Relaxed structures: amorphous SiO2/HfO2 with an oxide layer of 75% Sr and 25% P

Each slab has the added oxide between SiO2 below and HfO2 above. Learned potentials melted, quenched and relaxed it. DFT then relaxed only its middle, for up to 12 steps.

A slab (Hf24O107P2Si24Sr6), relaxed in r2SCAN:
163
Lattice="10.5 0 0 0 10.5 0 0 0 29" pbc="T T F"
O 3.771 7.743 5.045
O 9.585 5.311 5.148
O 9.933 0.17 5.323
O 9.465 2.635 5.271
O 1.26 6.575 5.322
O 5.697 9.625 5.325
O 1.648 9.165 5.423
O 7.476 1.032 5.686
Si 2.315 7.725 5.741
O 9.752 8.157 5.702
O 6.062 6.858 5.816
Si 5.131 8.196 5.832
Si 10.224 6.617 5.886
Si 9.016 1.282 6.039
O 4.958 1.707 6.022
Si 0.182 9.459 6.039
Si 6.038 0.501 6.148
Si 9.757 3.975 6.077
O 5.662 4.224 6.39
O 0.708 3.971 6.794
Si 4.71 3.021 6.96
O 3.136 3.356 6.988
Si 5.891 5.716 6.99
O 8.655 4.036 7.265
O 2.402 7.455 7.351
O 4.741 8.423 7.403
O 9.818 6.382 7.458
O 0.458 9.829 7.615
O 6.136 0.165 7.708
O 9.345 1.273 7.66
Si 1.774 3.389 7.859
O 4.539 5.926 7.882
O 7.151 5.95 7.979
Si 8.667 5.42 8.099
Si 3.788 7.325 8.158
O 1.317 1.88 8.29
Si 0.189 0.711 8.448
O 5.104 2.772 8.505
O 1.914 4.556 9.032
Si 5.947 10.432 9.278
O 8.998 4.989 9.61
O 3.208 7.102 9.65
O 4.599 0.655 9.822
O 5.727 8.907 9.801
Si 4.504 2.249 9.916
O 0.034 0.455 10.014
O 7.185 0.66 10.08
Si 2.448 5.73 10.106
O 2.993 2.613 10.446
Sr 0.158 3.43 10.93
O 1.065 6.093 10.857
O 5.204 3.07 11.171
O 3.47 5.069 11.15
Si 5.575 8.579 11.409
Sr 7.457 5.217 11.519
O 0.627 8.684 11.461
Si 10.467 10.187 11.499
Si 7.521 0.319 11.644
Si 3.668 3.547 11.708
O 8.851 9.877 11.673
O 6.338 7.276 11.825
Si 0.305 7.128 11.874
O 4.023 8.721 11.986
O 9.293 6.788 12.075
O 6.348 9.84 12.166
O 0.435 0.703 12.597
O 9.145 3.619 12.604
O 7.697 1.49 12.697
O 3.055 3.272 13.099
O 1.105 6.772 13.323
Si 8.077 2.872 13.532
Sr 8.031 8.224 13.489
Si 3.846 8.421 13.563
O 6.761 3.808 13.723
O 4.4 6.929 13.812
O 2.365 8.65 14.245
O 4.769 9.486 14.379
P 1.179 7.656 14.61
O 7.11 6.436 14.791
O 10.405 8.467 14.76
Si 5.497 6.459 14.937
Sr 10.418 0.669 14.975
O 8.437 2.557 15.097
Sr 3.162 3.46 15.44
O 4.998 5.028 15.419
O 7.019 9.396 15.451
P 5.553 9.293 15.746
Hf 6.645 3.806 15.814
O 1.553 6.779 15.809
O 5.335 2.422 16.041
O 1.688 1.654 16.074
O 5.186 7.719 16.064
O 4.895 10.198 16.748
Sr 8.56 6.919 17.099
O 6.602 5.33 17.454
O 10.27 0.325 17.7
O 7.187 2.891 17.754
O 3.513 5.505 17.812
O 0.121 7.999 17.818
Hf 5.424 1.555 17.911
O 10.341 2.93 17.922
O 7.132 0.389 17.952
Hf 1.486 1.668 17.984
O 3.434 2.549 17.962
Hf 1.839 6.967 17.98
O 3.492 8.101 17.957
O 6.793 8.065 18.022
Hf 5.188 6.799 18.238
Hf 8.747 1.511 18.362
O 1.879 0.036 19.13
O 8.777 5.31 19.052
O 1.4 5.383 19.097
Hf 3.505 4.086 19.311
Hf 6.998 4.299 19.3
Hf 10.421 9.322 19.331
O 5.054 0.128 19.385
Hf 7.026 9.419 19.427
Hf 10.36 4.204 19.478
Hf 3.498 9.406 19.493
O 5.316 2.853 19.659
O 5.267 5.376 19.682
O 8.808 0.145 19.794
O 1.708 2.905 19.843
O 8.644 2.862 19.918
O 1.715 8.054 19.859
O 5.184 8.074 19.923
O 8.742 8.177 19.859
O 3.468 3.998 21.507
O 6.966 3.999 21.51
O 10.462 3.999 21.513
O 10.467 9.25 21.523
O 3.469 9.251 21.523
O 6.971 9.253 21.525
O 3.467 1.471 21.71
O 6.967 1.472 21.718
O 10.467 1.472 21.711
O 3.468 6.724 21.706
O 6.968 6.726 21.712
O 10.469 6.724 21.711
Hf 1.717 2.588 21.993
Hf 5.217 2.587 21.995
Hf 8.716 2.59 21.999
Hf 1.719 7.841 22.004
Hf 5.218 7.842 22.003
Hf 8.719 7.842 22.005
Hf 3.466 0.005 23.107
Hf 6.967 0.004 23.11
Hf 10.467 0.006 23.106
Hf 3.467 5.251 23.092
Hf 6.965 5.251 23.095
Hf 10.467 5.253 23.097
O 1.717 1.155 23.528
O 5.214 1.153 23.531
O 8.718 1.154 23.532
O 1.718 3.959 23.463
O 5.216 3.957 23.464
O 8.713 3.959 23.47
O 1.719 6.4 23.525
O 5.215 6.398 23.524
O 8.717 6.399 23.525
O 1.717 9.212 23.477
O 5.219 9.209 23.479
O 8.72 9.211 23.48

A slab (Hf24O107P2Si24Sr6), relaxed in r2SCAN:
163
Lattice="10.5 0 0 0 10.5 0 0 0 29" pbc="T T F"
O 7.008 1.477 5.063
O 7.602 4.289 5.096
O 7.91 9.407 5.149
O 3.692 1.853 5.263
O 8.846 6.849 5.322
O 3.615 4.779 5.364
O 2.352 7.379 5.439
O 5.194 10.15 5.467
O 0.074 8.82 5.672
Si 6.789 10.482 5.707
Si 7.038 2.917 5.833
O 2.514 9.981 5.765
Si 9.007 8.393 5.874
Si 3.836 0.393 6.017
Si 3.943 3.288 6.018
Si 7.943 5.652 5.968
Si 2.973 6.073 6.186
Si 1.629 8.667 6.16
O 6.534 6.389 6.281
O 5.534 3.272 6.374
O 1.665 5.462 6.937
O 8.116 2.613 6.999
O 2.869 3.189 7.247
O 4.109 6.675 7.192
O 8.678 5.124 7.332
O 6.96 10.434 7.328
O 8.649 8.45 7.473
O 3.984 0.674 7.623
O 0.127 3.354 7.551
Si 5.672 6.67 7.612
Si 1.584 4.051 7.715
Si 9.042 3.619 7.847
O 1.655 8.47 7.786
Si 7.398 9.168 8.248
O 6.181 8.06 8.308
O 5.913 5.393 8.58
O 1.925 0.158 9.14
Si 3.459 0.635 9.106
Si 1.132 9.25 9.185
O 1.732 4.411 9.303
O 9.058 3.275 9.395
O 10.126 9.811 9.575
O 3.578 2.091 9.798
O 7.64 9.419 9.814
O 4.346 10.072 9.98
O 6.623 3.363 10.12
Si 6.505 5.029 10.064
O 8.083 5.616 10.254
O 1.502 8.25 10.375
Si 8.073 2.74 10.541
Si 8.902 10.126 10.625
O 8.378 1.184 10.702
Si 1.641 4.724 10.879
O 0.089 5.045 11.3
O 5.754 5.641 11.321
O 2.479 6.038 11.323
Si 3.337 2.224 11.396
Si 8.993 5.126 11.561
Si 3.982 9.953 11.56
O 2.283 3.414 11.653
Si 2.137 7.59 11.733
O 2.912 0.674 11.873
O 8.477 3.574 11.895
Sr 6.882 7.853 11.896
O 3.554 8.454 11.911
O 4.798 2.396 12.129
O 8.898 9.557 12.109
O 5.345 10.279 12.422
O 8.52 6.012 12.806
O 1.282 7.72 13.052
Si 5.416 1.252 13.178
Sr 6.229 4.452 13.379
O 6.831 1.722 13.686
O 0.485 1.887 13.72
O 6.196 7.633 14.148
Sr 9.033 0.566 14.168
O 4.207 1.186 14.314
O 4.086 3.947 14.342
Sr 10.231 6.67 14.389
O 0.903 4.327 14.488
P 0.807 2.858 14.824
O 3.712 7.795 14.818
Si 3.828 2.591 15.109
P 5.182 7.774 15.271
Sr 2.584 9.908 15.443
O 2.212 2.396 15.486
Sr 2.866 5.619 15.655
O 10.277 2.61 15.971
O 5.313 6.459 16.135
O 5.381 9.109 16.061
O 0.197 9.784 16.129
O 4.692 2.521 16.428
O 0.749 6.388 16.542
O 3.555 0.253 17.727
O 8.879 0.873 17.888
O 9.018 4.45 17.906
O 3.789 4.665 17.93
Hf 10.081 2.629 18.03
O 6.34 4.384 17.999
O 3.915 7.813 18.012
O 6.557 7.856 18.017
Hf 10.273 9.808 18.015
O 6.124 0.921 18.11
O 9.431 7.873 18.113
Hf 5.282 9.539 18.14
Hf 10.396 5.976 18.201
Hf 5.344 6.194 18.245
Hf 5.19 2.753 18.277
O 0.911 1.19 18.525
O 1.01 3.995 18.499
O 1.461 9.311 19.108
Hf 2.612 0.62 19.368
O 1.486 6.301 19.436
Hf 2.629 4.536 19.496
Hf 7.915 7.897 19.532
Hf 7.663 0.862 19.556
Hf 7.76 4.405 19.551
Hf 2.74 7.861 19.581
O 3.615 2.565 19.712
O 6.655 9.592 19.743
O 6.609 2.67 19.849
O 6.7 6.143 19.8
O 9.182 2.639 19.921
O 4.006 6.125 20.018
O 9.203 6.073 20.019
O 3.966 9.596 20.002
O 9.169 9.701 19.975
O 2.786 0.877 21.65
O 8.036 0.86 21.649
O 2.787 4.371 21.643
O 8.036 4.361 21.644
O 2.786 7.879 21.647
O 8.036 7.863 21.648
O 0.066 0.87 21.845
O 5.316 0.868 21.843
O 0.065 4.368 21.845
O 5.315 4.368 21.839
O 0.063 7.873 21.847
O 5.315 7.871 21.841
Hf 4.2 2.619 22.128
Hf 9.451 2.617 22.131
Hf 4.204 6.12 22.125
Hf 9.453 6.117 22.13
Hf 4.199 9.62 22.132
Hf 9.449 9.62 22.134
Hf 1.536 0.873 23.237
Hf 6.785 0.863 23.234
Hf 1.541 4.37 23.232
Hf 6.788 4.363 23.229
Hf 1.538 7.873 23.234
Hf 6.787 7.863 23.232
O 2.834 2.626 23.605
O 8.08 2.611 23.602
O 2.837 6.123 23.598
O 8.085 6.107 23.602
O 2.832 9.624 23.607
O 8.08 9.608 23.608
O 0.391 2.622 23.661
O 5.639 2.616 23.656
O 0.396 6.122 23.656
O 5.643 6.117 23.653
O 0.389 9.625 23.663
O 5.638 9.616 23.66

A slab (Hf24O107P2Si24Sr6), relaxed in r2SCAN:
163
Lattice="10.5 0 0 0 10.5 0 0 0 30" pbc="T T F"
O 9.705 2.914 5.545
O 0.666 5.363 5.463
O 2.442 7.147 5.833
O 4.953 0.424 5.904
O 10.183 0.298 5.972
O 7.594 1.298 5.983
O 0.193 8.203 6.069
O 2.316 9.972 6.07
Si 9.18 1.547 6.322
Si 10.303 4.247 6.279
O 4.221 5.457 6.311
Si 0.956 6.766 6.286
O 5.508 2.968 6.439
O 4.506 8.368 6.532
Si 0.749 9.684 6.535
Si 6.073 1.426 6.586
O 6.653 5.391 6.577
Si 3.874 9.891 6.606
O 9.153 5.271 6.737
Si 3.725 6.947 6.769
Si 5.353 4.503 6.956
O 0.578 3.699 7.6
Si 7.882 5.614 7.582
O 9.308 1.839 7.92
O 0.909 6.389 7.886
O 6.154 0.969 8.151
O 7.91 7.113 8.232
O 0.769 9.697 8.168
O 3.804 10.355 8.171
O 3.369 6.848 8.365
O 5.13 4.514 8.577
Si 10.492 2.656 8.695
O 7.689 4.542 8.803
Si 4.909 0.551 9.12
O 1.204 1.643 9.073
Si 2.011 6.292 9.071
O 2.577 4.634 9.283
Si 8.956 7.385 9.448
O 4.143 2.154 9.477
Si 4.022 3.838 9.533
Si 0.699 0.049 9.569
O 9.899 3.487 9.943
O 9.587 8.674 9.892
Si 8.652 4.505 10.127
O 9.289 6.005 10.144
O 9.799 0.591 10.249
O 1.534 6.702 10.527
O 5.154 10.372 10.517
O 1.714 10.149 10.723
O 4.436 4.224 11.054
Sr 2.248 1.895 11.457
O 7.924 4.247 11.507
Si 9.485 0.92 11.81
O 8.036 1.645 11.788
Si 1.505 6.087 12.057
Si 5.339 9.97 12.096
O 2.22 4.626 12.217
O 6.835 9.415 12.174
O 0.169 1.718 12.521
Si 3.821 4.365 12.543
O 4.293 8.844 12.531
Si 7.694 3.019 12.579
O 0.012 5.825 12.567
O 8.436 7.451 12.695
O 9.314 10.009 12.667
O 6.09 3.09 12.796
O 2.313 7.115 12.96
O 5.033 0.727 13.054
Si 8.111 8.991 13.053
Sr 1.281 9.401 13.085
O 3.669 2.902 13.264
O 4.489 5.432 13.512
Si 9.592 6.708 13.63
Si 5.106 2.196 13.742
Hf 4.108 7.41 13.89
O 8.384 3.174 13.979
O 10.43 7.898 14.285
O 2.117 0.583 14.55
O 6.06 7.345 14.566
Sr 0.091 3.555 14.725
O 9.046 5.713 14.726
O 7.756 9.167 14.657
O 5.449 2.438 15.242
Sr 6.854 4.816 15.155
O 3.444 8.105 15.534
P 6.784 8.3 15.573
P 1.965 0.619 16.046
O 5.778 9.287 16.144
O 0.928 1.686 16.47
O 0.626 4.914 16.623
Sr 10.096 7.233 16.633
O 7.54 7.468 16.555
O 3.391 0.748 16.709
O 1.441 9.83 16.747
Hf 3.912 9.265 17.134
O 6.715 4.273 17.46
Sr 5.357 2.311 17.595
O 9.529 9.209 18.093
Hf 10.429 0.593 18.153
O 9.647 2.594 18.312
O 3.116 8.051 18.424
Hf 0.304 4.487 18.451
O 9.217 5.692 18.518
O 2.306 3.712 18.573
O 5.284 9.6 18.712
Hf 7.298 5.401 18.941
O 5.249 6.125 18.88
O 1.38 0.822 19.338
Hf 3.397 5.371 19.344
O 1.471 6.171 19.349
O 6.827 1.645 19.593
O 3.964 1.563 19.674
O 7.358 7.364 19.675
O 9.192 0.484 19.843
Hf 8.816 8.909 19.912
Hf 5.352 7.885 20.04
Hf 8.698 2.428 20.126
Hf 2.225 2.451 20.161
Hf 2.071 7.989 20.175
Hf 5.437 0.475 20.312
O 0.221 3.479 20.508
O 7.506 4.114 20.462
O 0.238 8.807 20.598
O 3.61 4.001 20.702
O 3.657 6.777 20.713
O 3.797 9.314 20.721
O 6.958 9.513 20.718
O 1.947 2.634 22.294
O 5.45 2.632 22.29
O 8.948 2.636 22.289
O 1.956 7.885 22.276
O 5.45 7.883 22.287
O 8.949 7.886 22.28
O 1.955 5.16 22.479
O 5.453 5.159 22.48
O 8.953 5.163 22.477
O 1.953 10.415 22.473
O 5.454 10.411 22.486
O 8.951 10.413 22.48
Hf 0.201 4.048 22.774
Hf 3.703 4.044 22.773
Hf 7.203 4.046 22.768
Hf 0.202 9.3 22.759
Hf 3.702 9.297 22.765
Hf 7.203 9.297 22.77
Hf 1.952 1.379 23.874
Hf 5.453 1.383 23.875
Hf 8.953 1.384 23.873
Hf 1.955 6.637 23.863
Hf 5.454 6.63 23.87
Hf 8.954 6.635 23.865
O 3.702 2.676 24.249
O 7.2 2.677 24.244
O 0.204 7.931 24.23
O 3.697 7.928 24.24
O 7.206 7.926 24.242
O 0.205 0.236 24.291
O 3.699 0.234 24.294
O 7.205 0.234 24.301
O 0.196 2.68 24.251
O 0.204 5.491 24.293
O 3.705 5.486 24.295
O 7.204 5.484 24.293

A slab (Hf24O107P2Si24Sr6), relaxed in r2SCAN:
163
Lattice="10.5 0 0 0 10.5 0 0 0 30" pbc="T T F"
O 9.567 7.525 5.417
O 6.724 8.22 5.396
O 1.742 6.793 5.873
O 4.538 7.1 5.917
Si 8.147 7.855 6.185
Si 5.357 8.448 6.334
Si 0.199 6.823 6.396
O 7.968 3.675 6.566
O 10.166 5.298 6.645
Si 3.17 6.574 6.645
O 4.016 9.436 6.676
O 5.403 3.307 6.846
O 6.979 1.038 6.858
O 3.407 5.007 6.897
O 7.877 6.436 7.03
O 8.493 9.266 6.967
Si 6.842 2.643 7.194
Si 8.683 5.002 7.251
O 6.141 8.973 7.691
Si 7.304 10.127 7.679
Si 4.506 4.257 7.813
O 0.11 7.643 7.797
O 3.148 7.397 8.05
Si 3.329 9.028 8.125
O 1.824 9.548 8.374
O 5.345 5.358 8.726
O 6.963 2.756 8.804
O 3.683 3.305 8.824
O 8.854 4.557 8.825
Si 0.592 8.653 8.961
O 7.638 0.006 9.206
O 4.172 9.455 9.441
O 10.077 9.801 9.445
O 9.391 1.949 9.451
Si 8.355 3.189 9.547
Si 9.049 0.435 9.943
O 0.938 7.702 10.219
Si 5.337 5.847 10.296
Si 4.014 3.088 10.42
O 9.322 6.181 10.601
O 1.41 5.164 10.738
O 4.455 7.16 10.72
O 4.781 1.714 10.801
O 6.795 6.313 10.785
Si 0.382 6.382 10.946
Si 4.192 8.776 10.924
O 4.86 4.419 10.996
O 8.084 3.275 11.129
O 2.684 3.025 11.326
O 8.935 0.717 11.546
O 5.356 9.7 11.627
Si 8.124 6.398 11.692
O 2.816 8.96 11.765
Si 5.333 0.774 12.031
Si 1.875 4.241 12.023
Si 8.215 2.046 12.235
O 8.537 7.844 12.435
O 6.712 1.482 12.471
O 0.286 6.473 12.582
O 0.63 3.76 12.877
O 7.992 5.392 12.933
O 2.966 5.022 12.982
O 0.428 8.929 13.216
Si 2.076 8.883 13.24
O 4.517 1.018 13.412
Si 9.917 7.665 13.366
O 8.69 2.728 13.592
Sr 5.114 3.596 13.764
Hf 9.649 4.576 13.938
O 2.488 7.481 13.902
O 2.598 10.068 14.152
Si 2.83 5.981 14.336
O 5.067 9.088 14.627
Si 4.147 10.382 14.608
O 9.552 6.895 14.717
Sr 6.693 7.306 14.978
O 4.256 5.967 15.077
O 1.602 5.396 15.203
O 6.488 4.543 15.516
O 3.601 3.234 15.68
O 9.901 4.018 15.72
O 0.874 1.753 15.804
O 4.095 0.568 16.051
Hf 1.517 3.709 16.328
O 8.077 8.674 16.411
Sr 7.972 2.679 16.626
O 1.155 9.791 16.632
Hf 4.93 4.788 16.757
P 0.883 0.735 16.964
Sr 10.425 7.353 17.183
Sr 3.583 8.924 17.481
O 7.614 0.442 17.608
Hf 4.052 1.977 17.557
P 7.584 9.409 17.647
O 5.674 3.144 17.72
O 3.047 4.304 17.692
O 10.118 0.942 17.803
O 2.028 1.409 17.861
O 0.583 4.446 17.967
O 5.367 6.161 18.087
O 6.188 8.92 18.052
O 4.846 0.516 18.581
O 9.027 6.078 18.761
O 1.999 6.773 18.768
O 8.653 9.11 18.798
O 8.483 2.694 19.256
O 2.043 9.697 19.324
Hf 9.781 4.27 19.464
Hf 8.968 0.738 19.582
O 3.447 2.696 19.599
Hf 2.263 4.506 19.551
O 0.91 2.979 19.966
O 4.19 8.176 19.98
Hf 5.463 9.788 20.047
Hf 2.046 1.151 20.097
Hf 5.474 6.568 20.063
Sr 5.953 2.888 20.262
Hf 8.691 7.346 20.257
Hf 1.908 7.982 20.287
O 6.816 8.112 20.412
O 10.47 8.14 20.421
O 7.183 0.372 20.559
O 0.121 0.474 20.63
O 3.841 5.368 20.61
O 7.163 5.46 20.636
O 0.387 5.371 20.678
O 3.81 0.263 20.808
O 1.976 1.566 22.3
O 5.488 1.567 22.297
O 8.982 1.573 22.297
O 1.985 6.815 22.292
O 5.48 6.818 22.294
O 8.98 6.821 22.292
O 1.982 4.286 22.488
O 5.481 4.288 22.485
O 8.981 4.293 22.492
O 1.979 9.538 22.489
O 5.481 9.54 22.494
O 8.98 9.543 22.488
Hf 0.23 0.158 22.781
Hf 3.73 0.152 22.78
Hf 7.231 0.159 22.782
Hf 0.233 5.405 22.775
Hf 3.731 5.404 22.775
Hf 7.23 5.407 22.775
Hf 1.98 2.819 23.883
Hf 5.482 2.821 23.879
Hf 8.981 2.82 23.884
Hf 1.98 8.066 23.878
Hf 5.48 8.067 23.881
Hf 8.98 8.071 23.877
O 3.733 1.524 24.249
O 0.233 6.774 24.246
O 7.23 6.775 24.249
O 0.228 1.525 24.258
O 7.235 1.526 24.257
O 0.232 3.968 24.306
O 3.732 3.966 24.305
O 7.228 3.969 24.304
O 3.731 6.772 24.25
O 0.229 9.216 24.305
O 3.727 9.214 24.308
O 7.231 9.216 24.307

A slab (Hf24O107P2Si24Sr6), relaxed in r2SCAN:
163
Lattice="10.5 0 0 0 10.5 0 0 0 30" pbc="T T F"
O 8.241 4.316 5.423
O 0.232 5.026 5.543
O 5.349 4.508 5.556
O 10.277 2.437 5.945
O 2.716 5.594 5.956
O 0.695 7.567 6.013
Si 9.689 3.949 6.129
Si 6.854 4.629 6.238
O 0.072 10.287 6.191
O 8.18 1.117 6.385
Si 1.188 6.043 6.36
O 2.595 9.152 6.372
Si 3.985 4.705 6.482
O 5.634 1.477 6.605
Si 9.772 1.103 6.743
O 3.477 3.138 6.72
O 6.851 6.189 6.748
Si 0.996 9.025 6.68
O 5.046 8.304 7.184
Si 7.044 1.832 7.3
Si 4.295 1.884 7.417
O 6.988 3.467 7.389
Si 3.743 9.258 7.521
O 3.729 0.395 7.735
O 4.532 5.652 7.732
Si 5.669 6.847 7.687
O 9.613 4.097 7.756
O 0.929 5.877 7.971
O 0.747 9.041 8.29
O 9.845 1.242 8.395
O 7.288 1.22 8.796
O 4.702 2.615 8.802
Si 10.188 5.199 8.794
O 3.22 8.6 8.914
O 8.946 6.193 9.079
O 6.398 7.083 9.112
Si 1.743 8.755 9.545
Si 9.455 1.349 9.947
Si 7.706 6.733 9.977
O 0.246 4.533 10.146
Si 4.206 3.142 10.229
O 2.614 3.389 10.15
O 1.325 7.428 10.429
O 0.394 1.926 10.542
O 9.33 10.312 10.473
Sr 6.253 0.107 10.69
O 5.019 4.437 10.683
O 7.997 8.158 10.717
O 1.832 9.917 10.676
Si 1.134 3.318 10.756
O 8.434 2.263 10.906
O 7.339 5.614 11.052
O 4.497 1.924 11.284
Si 8.963 9.162 11.528
O 4.368 9.433 11.453
Si 6.074 4.945 11.822
Si 2.909 9.695 11.919
Si 1.024 7.557 12.024
O 10.137 8.348 12.223
Si 8.266 2.973 12.367
O 1.233 3.574 12.384
O 6.757 3.561 12.505
O 9.267 4.233 12.647
O 0.768 6.14 12.746
O 8.131 9.905 12.701
O 2.163 8.448 12.795
O 2.836 0.569 12.867
Si 4.17 1.593 12.863
O 5.437 5.761 12.99
Si 0.25 4.658 13.129
O 5.463 0.763 13.383
O 8.496 1.857 13.52
O 3.806 2.845 13.769
Si 8.743 0.295 13.97
O 10.286 0.036 14.281
Sr 1.525 1.975 14.547
O 0.428 4.444 14.715
Sr 5.4 4.404 14.814
O 7.701 10.386 15.189
Hf 5.722 0.72 15.367
O 8.15 5.121 15.533
Sr 1.029 8.996 15.7
O 3.743 0.982 15.871
O 6.426 2.429 15.965
O 9.928 2.25 16.055
O 7.155 7.34 16.435
Hf 9.909 4.17 16.47
P 7.602 5.911 16.744
O 5.776 10.03 16.986
O 9.659 9.63 17.072
Hf 7.646 9.314 17.164
O 1.478 0.577 17.302
O 6.516 5.005 17.373
O 2.366 7.919 17.417
O 1.078 4.084 17.475
Hf 9.988 1.064 17.613
O 8.907 6.032 17.616
Hf 3.406 0.871 17.788
Hf 6.932 2.679 17.888
O 7.917 0.848 18.065
O 8.807 3.38 18.205
O 4.925 2.242 18.282
P 3.171 8.09 18.667
O 4.335 7.082 18.753
O 3.593 9.604 18.814
O 7.918 8.485 18.991
O 0.045 1.929 19.378
O 2.692 2.18 19.402
Hf 0.999 3.769 19.409
O 0.285 5.876 19.362
Hf 8.94 6.851 19.599
O 6.761 2.571 20.001
O 2.315 7.931 19.99
O 7.3 5.953 20.083
Hf 4.568 2.613 20.276
Hf 5.42 6.282 20.36
Hf 8.768 2.554 20.511
O 2.237 4.745 20.564
Sr 1.837 0.012 20.736
Sr 6.785 9.944 20.723
Hf 1.33 6.432 20.936
O 9.906 4.12 20.982
O 4.79 4.487 21.018
O 4.589 0.857 21.072
O 10.072 7.693 21.056
O 9.287 0.82 21.158
O 5.116 7.975 21.159
O 3.09 2.663 22.713
O 8.339 2.656 22.714
O 3.089 6.158 22.713
O 8.338 6.16 22.713
O 3.088 9.657 22.712
O 8.338 9.659 22.714
O 0.369 2.658 22.91
O 5.618 2.658 22.911
O 0.367 6.154 22.91
O 5.617 6.16 22.909
O 0.365 9.656 22.91
O 5.619 9.659 22.91
Hf 4.506 0.907 23.194
Hf 9.754 0.908 23.196
Hf 4.504 4.409 23.197
Hf 9.754 4.405 23.197
Hf 4.504 7.909 23.195
Hf 9.753 7.905 23.196
Hf 1.842 2.657 24.3
Hf 7.091 2.658 24.3
Hf 1.841 6.155 24.3
Hf 7.09 6.158 24.299
Hf 1.84 9.656 24.297
Hf 7.092 9.658 24.301
O 0.697 0.908 24.723
O 3.138 0.909 24.665
O 5.946 0.907 24.725
O 8.389 0.911 24.671
O 0.695 4.406 24.726
O 3.138 4.411 24.672
O 5.944 4.409 24.724
O 8.385 4.409 24.668
O 0.697 7.906 24.72
O 3.139 7.907 24.67
O 5.947 7.91 24.723
O 8.389 7.908 24.672

A slab (Hf24O107P2Si24Sr6), relaxed in r2SCAN:
163
Lattice="10.5 0 0 0 10.5 0 0 0 29" pbc="T T F"
O 6.974 1.133 5.05
O 4.211 0.313 5.231
O 9.504 0.503 5.24
O 8.792 3.213 5.24
O 1.548 0.157 5.274
Si 8.408 1.641 5.639
O 10.424 8.464 5.768
Si 5.689 0.572 5.901
Si 2.854 0.858 5.946
O 9.564 5.928 5.888
Si 0.152 10.073 5.934
O 3.076 2.492 6.021
Si 8.686 4.574 6.185
O 7.142 5.053 6.167
O 6.045 9.573 6.395
Si 9.586 7.378 6.665
O 4.683 4.481 6.784
O 8.088 7.968 6.764
O 5.433 1.809 6.937
Si 4.251 2.934 7.083
Si 5.97 5.375 7.23
O 8.391 1.663 7.273
O 5.741 6.997 7.309
Si 6.633 8.383 7.308
O 2.651 0.529 7.557
O 0.504 2.255 7.612
O 0.215 10.229 7.569
O 9.149 4.119 7.679
Si 9.465 2.589 8.075
Si 1.196 0.878 8.19
O 10.138 7.206 8.198
O 3.826 2.789 8.623
O 6.43 4.784 8.666
O 6.766 9.087 8.75
O 1.781 8.4 9.458
Si 0.491 7.398 9.554
O 1.315 0.575 9.742
O 9.343 2.318 9.686
Si 3.481 3.342 10.072
O 0.9 5.944 10.075
Si 5.945 4.81 10.22
Si 6.736 9.704 10.234
O 1.922 3.616 10.313
O 4.311 4.719 10.314
Si 2.115 9.756 10.293
O 3.674 10.081 10.255
O 5.966 0.605 10.396
O 10.106 8.088 10.703
O 8.252 9.878 10.801
O 6.413 6.193 10.881
O 6.489 3.572 11.049
O 3.879 2.158 11.102
Si 4.529 0.632 11.185
Si 1.101 4.752 11.157
Si 9.557 2.512 11.304
O 6.037 8.653 11.261
O 10.153 4.031 11.512
Si 9.095 8.822 11.679
O 1.617 9.687 11.829
O 0.152 1.462 11.93
Si 6.642 7.332 11.968
O 8.268 2.327 12.254
O 8.207 7.624 12.313
O 1.779 5.179 12.52
Si 7.005 3.362 12.613
Si 0.591 0.108 12.684
O 4.474 0.306 12.717
O 9.806 9.609 12.923
O 7.508 4.718 13.251
O 5.905 7.12 13.39
Sr 3.191 2.57 13.582
O 5.872 2.739 13.59
Sr 3.248 6.618 13.923
O 1.339 0.496 14.044
Sr 9.606 5.389 14.026
Sr 5.767 0.581 14.637
P 6.492 7.474 14.925
O 6.797 8.967 14.89
O 2.553 8.733 15.017
O 3.293 4.452 15.09
O 7.777 6.694 15.187
Si 2.326 10.335 15.233
O 3.533 0.854 15.345
O 0.32 3.408 15.35
O 1.091 6.43 15.368
O 9.022 1.59 15.647
Sr 6.176 4.488 15.749
O 5.293 6.954 15.673
O 8.576 4.063 16.083
Sr 9.005 9.648 16.123
P 9.556 2.905 16.172
Hf 1.789 4.634 16.316
O 1.348 10.234 16.547
Hf 1.648 7.857 16.743
O 2.649 6.15 17.362
O 2.243 3.076 17.544
O 10.302 8.037 17.643
O 7.543 8.126 17.598
O 10.102 2.706 17.654
O 10.461 5.317 17.776
O 6.578 2.595 17.898
O 6.856 5.494 17.934
O 3.127 8.468 18.014
O 9.838 0.18 18.13
Hf 8.676 6.333 18.061
Hf 1.119 1.115 18.157
O 3.154 1.003 18.719
O 4.542 4.681 19.203
O 5.388 10.049 19.163
Hf 6.75 1.133 19.307
Hf 3.234 3.09 19.344
Hf 6.667 4.056 19.312
Hf 3.148 6.367 19.289
Hf 6.664 8.463 19.313
Hf 10.476 4.029 19.355
Hf 9.969 9.174 19.392
O 8.633 4.878 19.549
Hf 3.315 9.656 19.52
O 1.883 4.768 19.63
O 7.979 10.013 19.593
O 1.286 10.094 19.577
O 8.548 7.49 19.847
O 1.217 2.338 19.883
O 4.849 7.504 19.91
O 5.128 2.275 19.987
O 8.166 2.357 19.969
O 1.617 7.482 19.962
O 3.183 3.577 21.549
O 3.186 8.824 21.544
O 6.694 8.824 21.546
O 10.189 8.825 21.545
O 6.694 3.575 21.552
O 10.19 3.576 21.552
O 3.185 1.047 21.744
O 6.69 1.047 21.741
O 10.187 1.048 21.746
O 3.188 6.296 21.744
O 6.687 6.295 21.74
O 10.186 6.295 21.745
Hf 1.436 2.163 22.035
Hf 4.937 2.161 22.028
Hf 8.439 2.165 22.033
Hf 1.436 7.41 22.026
Hf 4.938 7.411 22.029
Hf 8.437 7.413 22.027
Hf 3.186 4.825 23.136
Hf 6.687 4.827 23.135
Hf 10.186 4.826 23.138
Hf 3.186 10.072 23.131
Hf 6.689 10.076 23.131
Hf 10.187 10.073 23.132
O 1.439 3.529 23.512
O 4.934 3.53 23.5
O 8.442 3.53 23.51
O 1.439 8.776 23.501
O 4.938 8.779 23.499
O 8.44 8.779 23.502
O 1.436 0.718 23.561
O 4.938 0.72 23.553
O 8.437 0.722 23.56
O 1.436 5.972 23.559
O 4.939 5.973 23.562
O 8.433 5.974 23.558
